Relaxed structures: Pa-3 MgTe2(110) on C2/m As2Te3(001)

2 cells of MgTe2(110) on 5 of As2Te3(001), with [1-1-1] along [1-50]; the film is strained by +4.0% and +0.9% in the plane and −1.4% along its normal. The learned potential PET-MAD placed the film on the substrate, for up to three pairs of terminations. DFT then relaxed up to 6 Å on each side of the interface, with the rest of the substrate held and the rest of the film rigid, and the same atoms of each slab alone.

The strained slab of Pa-3 MgTe2(110) alone (36 Mg and 72 Te atoms), relaxed in r2SCAN+rVV10:
108
Lattice="-10.0541 -7.3267 0 10.0541 -7.3267 0 0 0 35.84" pbc="T T F"
Te -0.402 -13.424 6.933
Te -0.402 -6.098 6.932
Te -6.428 -5.82 8
Te 3.625 -5.819 7.999
Te -4.321 -11.302 8.076
Te -4.321 -3.975 8.076
Mg -0.336 -8.537 8.412
Mg -0.336 -1.21 8.412
Mg -5.268 -8.469 8.552
Mg 4.786 -8.469 8.552
Te -0.29 -11.547 9
Te -0.29 -4.22 8.999
Te -2.754 -7.707 9.489
Te 7.3 -7.707 9.489
Mg 2.193 -12.312 10.447
Mg 2.192 -4.985 10.447
Mg -2.893 -12.094 10.501
Mg -2.893 -4.767 10.501
Te -6.826 -9.497 10.601
Te 3.228 -9.497 10.601
Te -8.972 -7.755 10.682
Te 1.082 -7.755 10.682
Te -2.878 -9.38 11.724
Te 7.176 -9.38 11.724
Te -5.392 -5.722 11.87
Te 4.662 -5.722 11.87
Te -1.473 -13.087 13.012
Te 0.751 -11.423 13.017
Mg -5.394 -8.594 13.019
Mg -0.365 -8.594 13.011
Mg 4.66 -8.594 13.019
Te -1.473 -5.76 13.012
Te 0.751 -4.097 13.017
Mg -0.365 -1.267 13.011
Te -5.391 -4.112 14.129
Te 4.663 -4.112 14.129
Te -7.912 -7.769 14.355
Te 2.142 -7.769 14.355
Mg -2.875 -12.255 15.469
Mg 2.154 -12.257 15.469
Te -1.76 -9.42 15.472
Te -3.993 -7.766 15.469
Te 6.061 -7.766 15.469
Mg -2.875 -4.928 15.469
Mg 2.154 -4.93 15.469
Te -1.76 -2.094 15.472
Te 2.152 -9.412 16.584
Te 2.152 -2.085 16.584
Te -0.359 -13.08 16.808
Te -0.359 -5.753 16.808
Te -4.276 -11.423 17.927
Mg -5.392 -8.594 17.922
Mg -0.367 -8.594 17.929
Mg 4.662 -8.594 17.922
Te -6.5 -5.76 17.923
Te 3.554 -5.76 17.923
Te -4.276 -4.097 17.927
Mg -0.367 -1.267 17.929
Te -0.364 -11.438 19.039
Te -0.364 -4.112 19.039
Te -2.885 -7.769 19.265
Te 7.169 -7.769 19.265
Mg -2.873 -12.257 20.379
Mg 2.152 -12.255 20.379
Te -6.787 -9.42 20.382
Te 3.267 -9.42 20.382
Te -9.02 -7.766 20.379
Te 1.034 -7.766 20.379
Mg -2.873 -4.93 20.379
Mg 2.152 -4.928 20.379
Te -2.875 -9.412 21.495
Te 7.179 -9.412 21.495
Te -5.386 -5.753 21.719
Te 4.668 -5.753 21.719
Te -1.473 -13.087 22.833
Te 0.751 -11.423 22.837
Mg -5.394 -8.594 22.84
Mg -0.365 -8.594 22.832
Mg 4.66 -8.594 22.84
Te -1.473 -5.76 22.833
Te 0.751 -4.097 22.837
Mg -0.365 -1.267 22.832
Te -5.399 -4.138 23.973
Te 4.655 -4.138 23.973
Te -7.903 -7.806 24.106
Te 2.151 -7.806 24.106
Te -1.815 -9.458 25.14
Te -1.815 -2.131 25.14
Mg 2.164 -12.426 25.329
Te -3.953 -7.696 25.255
Te 6.101 -7.696 25.255
Mg 2.164 -5.1 25.329
Mg -2.919 -12.217 25.389
Mg -2.919 -4.89 25.389
Te 2.022 -9.509 26.337
Te 2.022 -2.183 26.337
Te -0.43 -12.959 26.847
Te -0.43 -5.632 26.847
Mg -5.525 -8.75 27.281
Mg 4.53 -8.75 27.281
Mg -0.387 -8.635 27.383
Mg -0.387 -1.308 27.383
Te -6.443 -5.925 27.732
Te 3.611 -5.925 27.732
Te -4.349 -11.388 27.834
Te -4.349 -4.062 27.834
Te -0.274 -11.057 28.894
Te -0.274 -3.73 28.894
